Relaxed structures: R-3m As(0001) on Fddd TiSi2(010)

7 cells of As(0001) on 4 of TiSi2(010), with [5-4-10] along [100]; the film is strained by −1.4% and −4.1% in the plane and +6.0% along its normal. The learned potential PET-MAD placed the film on the substrate, for up to three pairs of terminations. DFT then relaxed up to 6 Å on each side of the interface, with the rest of the substrate held and the rest of the film rigid, and the same atoms of each slab alone.

The interface (As56Si48Ti24), relaxed in r2SCAN+rVV10:
128
Lattice="9.5545 0 0 4.7772 8.5082 0 0 0 40.32" pbc="T T F"
Si 3.573 2.115 6.798
Si 8.35 2.115 6.798
Si 5.962 6.37 6.798
Si 10.739 6.37 6.798
Ti 2.394 4.252 7.331
Ti 7.171 4.252 7.331
Ti 4.782 8.506 7.331
Ti 9.56 8.506 7.331
Si 5.971 2.13 8.073
Si 10.749 2.13 8.073
Si 8.36 6.384 8.073
Si 13.137 6.384 8.073
Si 2.391 0.001 8.477
Si 7.168 0.001 8.477
Si 4.779 4.255 8.477
Si 9.556 4.255 8.477
Ti 3.581 2.128 9.405
Ti 8.358 2.128 9.405
Ti 5.969 6.383 9.405
Ti 10.746 6.383 9.405
Si 4.777 0.001 10.088
Si 9.554 0.001 10.088
Si 7.165 4.255 10.088
Si 11.942 4.255 10.088
Si 5.968 2.126 10.645
Si 10.745 2.126 10.645
Si 8.357 6.38 10.645
Si 13.134 6.38 10.645
Ti 2.389 0.001 11.378
Ti 7.166 0.001 11.378
Ti 4.778 4.255 11.378
Ti 9.555 4.255 11.378
Si 3.583 2.127 12.102
Si 8.36 2.127 12.102
Si 5.971 6.381 12.102
Si 10.749 6.381 12.102
Si 0 0 12.724
Si 4.777 0 12.724
Si 2.389 4.254 12.724
Si 7.166 4.254 12.724
Ti 1.193 2.124 13.533
Ti 5.967 2.125 13.498
Ti 3.585 6.385 13.48
Ti 8.368 6.378 13.476
Si 4.776 4.259 14.121
Si 7.179 0.015 14.172
Si 9.555 4.26 14.169
Si 7.184 8.506 14.168
Si 5.98 6.377 14.749
Si 3.587 2.135 14.791
Si 8.364 2.14 14.832
Si 10.759 6.385 14.765
Ti 0.011 0.008 15.399
Ti 4.787 0.015 15.457
Ti 7.187 4.266 15.549
Ti 2.4 4.25 15.55
Si 8.335 6.44 16.202
Si 13.096 6.496 16.177
Si 6.047 2.07 16.279
Si 1.188 2.075 16.41
Si 4.893 4.149 16.598
Si 9.647 4.175 16.745
Si 7.151 8.504 16.798
Si 7.201 0.001 16.926
Ti 3.613 2.167 17.545
Ti 10.719 6.383 17.55
Ti 5.95 6.32 17.556
Ti 8.321 2.118 17.705
Si 0.156 0.044 17.973
Si 9.345 8.403 18.045
Si 3.366 5.038 18.064
Si 8.124 5.041 18.243
As 5.791 2.065 19.256
As 11.35 7.026 20.014
As 2.66 3.313 20.052
As 5.422 5.913 20.121
As 9.187 1.242 20.335
As 8.034 8.227 20.311
As 8.655 4.545 20.712
As 4.929 3.63 21.13
As 5.457 0.402 21.248
As 13.431 7.485 21.306
As 1.853 1.396 21.521
As 10.964 5.014 21.46
As 7.34 6.322 21.793
As 7.907 2.647 22.071
As 10.206 3.066 24.106
As 6.855 4.277 24.132
As 7.526 0.657 24.17
As 4.102 1.877 24.161
As 3.436 5.503 24.167
As 9.574 6.723 24.151
As 6.141 7.935 24.173
As 9.579 1.062 25.478
As 6.167 2.277 25.478
As 2.755 3.493 25.478
As 8.897 4.708 25.478
As 5.485 5.924 25.478
As 11.627 7.139 25.478
As 8.214 8.355 25.478
As 5.477 0.249 27.947
As 2.064 1.464 27.947
As 8.207 2.68 27.947
As 4.794 3.895 27.947
As 10.937 5.111 27.947
As 7.524 6.326 27.947
As 13.666 7.542 27.947
As 7.537 0.659 29.271
As 4.124 1.874 29.271
As 10.266 3.09 29.271
As 6.854 4.305 29.271
As 3.442 5.521 29.271
As 9.584 6.736 29.271
As 6.172 7.952 29.271
As 9.657 1.091 32.27
As 6.245 2.306 32.27
As 2.833 3.522 32.27
As 8.975 4.737 32.27
As 5.563 5.953 32.27
As 11.705 7.168 32.27
As 8.292 8.383 32.27
As 5.573 0.285 33.609
As 2.16 1.5 33.609
As 8.303 2.716 33.609
As 4.89 3.931 33.609
As 11.033 5.147 33.609
As 7.62 6.362 33.609
As 13.762 7.578 33.609

The strained slab of R-3m As(0001) alone (As56), relaxed in r2SCAN+rVV10:
56
Lattice="9.5545 0 0 4.7772 8.5082 0 0 0 26.88" pbc="T T F"
As 9.549 1.045 6.548
As 6.14 2.257 6.549
As 2.727 3.475 6.547
As 8.872 4.691 6.547
As 5.457 5.907 6.546
As 11.601 7.122 6.544
As 8.189 8.335 6.547
As 5.47 0.235 7.886
As 2.054 1.453 7.883
As 8.196 2.671 7.886
As 4.784 3.886 7.885
As 10.929 5.101 7.886
As 7.516 6.314 7.885
As 13.655 7.53 7.885
As 7.568 0.674 10.884
As 4.155 1.891 10.884
As 10.297 3.106 10.885
As 6.884 4.321 10.884
As 3.473 5.537 10.884
As 9.615 6.752 10.884
As 6.203 7.968 10.884
As 9.627 1.087 12.204
As 6.214 2.303 12.204
As 2.802 3.518 12.204
As 8.944 4.734 12.204
As 5.532 5.949 12.204
As 11.674 7.165 12.204
As 8.261 8.38 12.204
As 5.524 0.274 14.674
As 2.112 1.49 14.674
As 8.254 2.705 14.674
As 4.841 3.921 14.674
As 10.984 5.136 14.674
As 7.571 6.351 14.674
As 13.713 7.567 14.674
As 7.584 0.684 15.998
As 4.171 1.899 15.998
As 10.313 3.115 15.998
As 6.901 4.33 15.998
As 3.489 5.546 15.998
As 9.631 6.761 15.998
As 6.219 7.977 15.998
As 9.704 1.116 18.997
As 6.292 2.331 18.997
As 2.88 3.547 18.997
As 9.022 4.762 18.997
As 5.61 5.978 18.997
As 11.752 7.193 18.997
As 8.339 8.409 18.997
As 5.62 0.31 20.336
As 2.208 1.526 20.336
As 8.35 2.741 20.336
As 4.937 3.957 20.336
As 11.08 5.172 20.336
As 7.667 6.388 20.336
As 13.809 7.603 20.336
